Relaxed structures: Pm-3m LaSn3(111) on Fm-3m Mg2Ge(111)

3 cells of LaSn3(111) on 7 of Mg2Ge(111), with [1-21] along [2-31]; the film is strained by +1.3% and +1.3% in the plane and −0.8% along its normal. The learned potential PET-MAD placed the film on the substrate, for up to three pairs of terminations. DFT then relaxed up to 6 Å on each side of the interface, with the rest of the substrate held and the rest of the film rigid, and the same atoms of each slab alone.

The interface (49 Ge, 15 La, 98 Mg and 45 Sn atoms), relaxed in r2SCAN+rVV10:
207
Lattice="-2.2424 11.6519 0 -8.9696 -7.7679 0 0 0 50.4" pbc="T T F"
Mg -8.97 -5.177 6.681
Mg -6.728 -1.293 6.681
Mg -2.243 -1.293 6.681
Mg -8.97 2.59 6.681
Mg -4.485 2.59 6.681
Mg -6.728 6.474 6.681
Mg -2.243 6.474 6.681
Ge -6.729 -3.884 7.384
Ge -8.971 0 7.384
Ge -4.486 0 7.384
Ge -0.002 0 7.384
Ge -6.729 3.884 7.384
Ge -2.244 3.884 7.384
Ge -4.486 7.768 7.384
Mg -8.969 -2.589 8.383
Mg -4.484 -2.589 8.383
Mg -6.726 1.295 8.383
Mg -2.242 1.295 8.383
Mg -8.969 5.179 8.383
Mg -4.484 5.179 8.383
Mg -2.242 9.063 8.383
Mg -6.726 -3.884 10.181
Mg -8.968 0 10.181
Mg -4.484 0 10.181
Mg -11.211 3.884 10.181
Mg -6.726 3.884 10.181
Mg -2.241 3.884 10.181
Mg -4.484 7.768 10.181
Ge -8.97 -2.589 11.122
Ge -4.485 -2.589 11.122
Ge -6.727 1.295 11.122
Ge -2.242 1.295 11.122
Ge -8.97 5.179 11.122
Ge -4.485 5.179 11.122
Ge -2.242 9.063 11.122
Mg -8.97 -5.179 12.021
Mg -6.727 -1.295 12.021
Mg -2.242 -1.295 12.021
Mg -8.97 2.589 12.021
Mg -4.485 2.589 12.021
Mg -6.727 6.473 12.021
Mg -2.242 6.473 12.021
Mg -8.97 -2.589 13.852
Mg -4.485 -2.589 13.852
Mg -6.727 1.295 13.852
Mg -2.242 1.295 13.852
Mg -8.97 5.179 13.852
Mg -4.485 5.179 13.852
Mg -2.242 9.063 13.852
Ge -8.97 -5.179 14.768
Ge -6.727 -1.295 14.768
Ge -2.242 -1.295 14.768
Ge -8.97 2.589 14.768
Ge -4.485 2.589 14.768
Ge -6.727 6.473 14.768
Ge -2.242 6.473 14.768
Mg -6.727 -3.884 15.683
Mg -8.97 0 15.683
Mg -4.485 0 15.683
Mg 0 0 15.683
Mg -6.727 3.884 15.683
Mg -2.242 3.884 15.683
Mg -4.485 7.768 15.683
Mg -8.97 -5.179 17.514
Mg -6.727 -1.295 17.514
Mg -2.242 -1.295 17.514
Mg -8.97 2.589 17.514
Mg -4.485 2.589 17.514
Mg -6.727 6.473 17.514
Mg -2.242 6.473 17.514
Ge -6.727 -3.884 18.43
Ge -8.97 0 18.43
Ge -4.485 0 18.43
Ge 0 0 18.43
Ge -6.727 3.884 18.43
Ge -2.242 3.884 18.43
Ge -4.485 7.768 18.43
Mg -8.97 -2.589 19.345
Mg -4.485 -2.589 19.345
Mg -6.727 1.295 19.345
Mg -2.242 1.295 19.345
Mg -8.97 5.179 19.345
Mg -4.485 5.179 19.345
Mg -2.242 9.063 19.345
Mg -6.727 -3.884 21.176
Mg -8.97 0 21.176
Mg -4.485 0 21.176
Mg 0 0 21.176
Mg -6.727 3.884 21.176
Mg -2.242 3.884 21.176
Mg -4.485 7.768 21.176
Ge -8.97 -2.589 22.091
Ge -4.485 -2.589 22.091
Ge -6.727 1.295 22.091
Ge -2.242 1.295 22.091
Ge -8.97 5.179 22.091
Ge -4.485 5.179 22.091
Ge -2.242 9.063 22.091
Mg -8.97 -5.179 23.007
Mg -6.727 -1.295 23.007
Mg -2.242 -1.295 23.007
Mg -8.97 2.589 23.007
Mg -4.485 2.589 23.007
Mg -6.727 6.473 23.007
Mg -2.242 6.473 23.007
Mg -8.97 -2.589 24.838
Mg -4.485 -2.589 24.838
Mg -6.727 1.295 24.838
Mg -2.242 1.295 24.838
Mg -8.97 5.179 24.838
Mg -4.485 5.179 24.838
Mg -2.242 9.063 24.838
Ge -8.971 -5.178 25.715
Ge -2.24 -1.283 25.741
Ge -6.74 6.469 25.742
Ge -2.232 6.461 25.742
Ge -6.713 -1.272 25.787
Ge -8.956 2.566 25.786
Ge -4.51 2.589 25.79
Mg -6.72 -3.851 26.617
Mg -11.186 3.858 26.616
Mg -2.276 3.871 26.624
Mg -4.482 7.765 26.646
Mg -8.974 -0.033 26.739
Mg -4.455 0.011 26.74
Mg -6.752 3.901 26.741
Mg -8.973 -5.183 28.382
Mg -2.263 -1.341 28.49
Mg -6.682 6.476 28.492
Mg -2.269 6.506 28.495
Mg -6.691 -1.185 28.592
Mg -8.895 2.499 28.591
Mg -4.602 2.563 28.599
Ge -6.711 -3.858 29.347
Ge -11.201 3.85 29.344
Ge -4.485 7.763 29.348
Ge -2.277 3.881 29.369
Ge -8.978 -0.042 29.605
Ge -4.453 0.007 29.612
Ge -6.759 3.907 29.609
Mg -8.97 -2.666 30.082
Mg -2.182 1.317 30.087
Mg -9.035 5.218 30.079
Mg -4.426 -2.625 30.334
Mg -4.497 5.243 30.338
Mg -2.297 9.016 30.333
Mg -6.736 1.289 30.841
Sn -8.697 -7.323 32.248
Sn -7.261 -3.915 32.262
Sn -1.93 3.373 32.286
La -9.663 -1.198 33.034
Sn -6.325 -1.022 33.02
La -3.113 -0.072 33.02
Sn -8.889 2.09 33.036
La -7.358 5.046 32.992
Sn -4.234 -3.307 33.105
Sn -4.923 2.732 33.051
Sn -3.997 5.688 33.124
Sn -2.931 9.171 33.118
La -8.941 -5.215 35.648
Sn -5.633 -4.573 35.643
Sn -7.783 -2.027 35.621
Sn -3.321 1.987 35.637
Sn -9.035 3.815 35.612
Sn -5.59 4.484 35.647
Sn -4.476 -1.336 35.686
Sn -1.119 -0.641 35.661
Sn -10.073 0.621 35.689
La -6.717 1.252 35.703
Sn -2.185 5.115 35.681
La -4.477 7.732 35.751
Sn -7.095 -5.862 38.393
Sn -9.338 -3.273 38.393
La -5.974 -2.626 38.393
Sn -2.611 -1.978 38.393
Sn -8.216 -0.036 38.393
Sn -4.853 0.611 38.393
Sn -1.489 1.258 38.393
La -10.459 2.553 38.393
Sn -7.095 3.2 38.393
La -3.732 3.848 38.393
Sn -5.974 6.437 38.393
Sn -2.611 7.084 38.393
La -9.706 -1.324 41.05
La -2.979 -0.029 41.05
La -7.464 5.15 41.05
Sn -8.569 -7.236 41.118
Sn -7.403 -3.864 41.121
Sn -4.184 -3.239 41.121
Sn -6.326 -0.763 41.118
Sn -8.669 1.939 41.121
Sn -5.161 2.609 41.121
Sn -1.942 3.234 41.121
Sn -4.084 5.711 41.118
Sn -2.918 9.083 41.121
La -8.959 -5.213 43.639
La -6.717 1.261 43.639
La -4.474 7.734 43.639
Sn -5.636 -4.347 43.81
Sn -7.63 -2.049 43.81
Sn -4.636 -1.467 43.813
Sn -0.902 -0.755 43.81
Sn -10.12 0.831 43.81
Sn -3.393 2.126 43.81
Sn -9.12 3.711 43.813
Sn -5.387 4.424 43.81
Sn -2.393 5.006 43.813

The strained slab of Pm-3m LaSn3(111) alone (15 La and 45 Sn atoms), relaxed in r2SCAN+rVV10:
60
Lattice="-2.2424 11.6519 0 -8.9696 -7.7679 0 0 0 24" pbc="T T F"
Sn -7.272 -3.792 6.533
Sn -4.261 -3.231 6.528
Sn -6.279 -0.93 6.534
Sn -8.745 1.947 6.528
Sn -5.029 2.68 6.533
Sn -2.018 3.242 6.528
Sn -10.763 4.248 6.534
Sn -4.037 5.542 6.534
Sn -2.786 9.154 6.533
La -9.684 -1.352 6.691
La -2.957 -0.057 6.691
La -7.441 5.122 6.691
Sn -5.561 -4.522 9.249
Sn -7.813 -1.999 9.24
Sn -4.483 -1.412 9.249
Sn -1.086 -0.704 9.24
Sn -10.045 0.657 9.249
Sn -3.318 1.952 9.249
Sn -8.967 3.767 9.249
Sn -5.57 4.474 9.24
Sn -2.24 5.062 9.249
La -8.911 -5.244 9.283
La -6.669 1.229 9.283
La -4.426 7.703 9.284
Sn -7.082 -5.876 11.998
Sn -9.324 -3.287 11.998
La -5.961 -2.639 11.998
Sn -2.597 -1.992 11.998
Sn -8.203 -0.05 11.998
Sn -4.84 0.597 11.998
Sn -1.476 1.244 11.998
La -10.446 2.539 11.998
Sn -7.082 3.186 11.998
La -3.718 3.834 11.998
Sn -5.961 6.423 11.998
Sn -2.597 7.07 11.998
Sn -8.555 -7.25 14.723
Sn -7.39 -3.878 14.725
Sn -4.171 -3.253 14.726
La -9.693 -1.338 14.655
Sn -6.313 -0.777 14.723
La -2.965 -0.043 14.655
Sn -8.655 1.925 14.726
Sn -5.147 2.596 14.725
Sn -1.928 3.22 14.726
La -7.45 5.136 14.655
Sn -4.07 5.697 14.723
Sn -2.905 9.069 14.725
La -8.946 -5.227 17.244
La -6.703 1.247 17.244
La -4.461 7.72 17.244
Sn -5.622 -4.361 17.414
Sn -7.616 -2.063 17.415
Sn -4.622 -1.481 17.418
Sn -0.889 -0.769 17.415
Sn -10.107 0.818 17.414
Sn -3.38 2.112 17.414
Sn -9.107 3.697 17.418
Sn -5.374 4.41 17.415
Sn -2.38 4.992 17.418
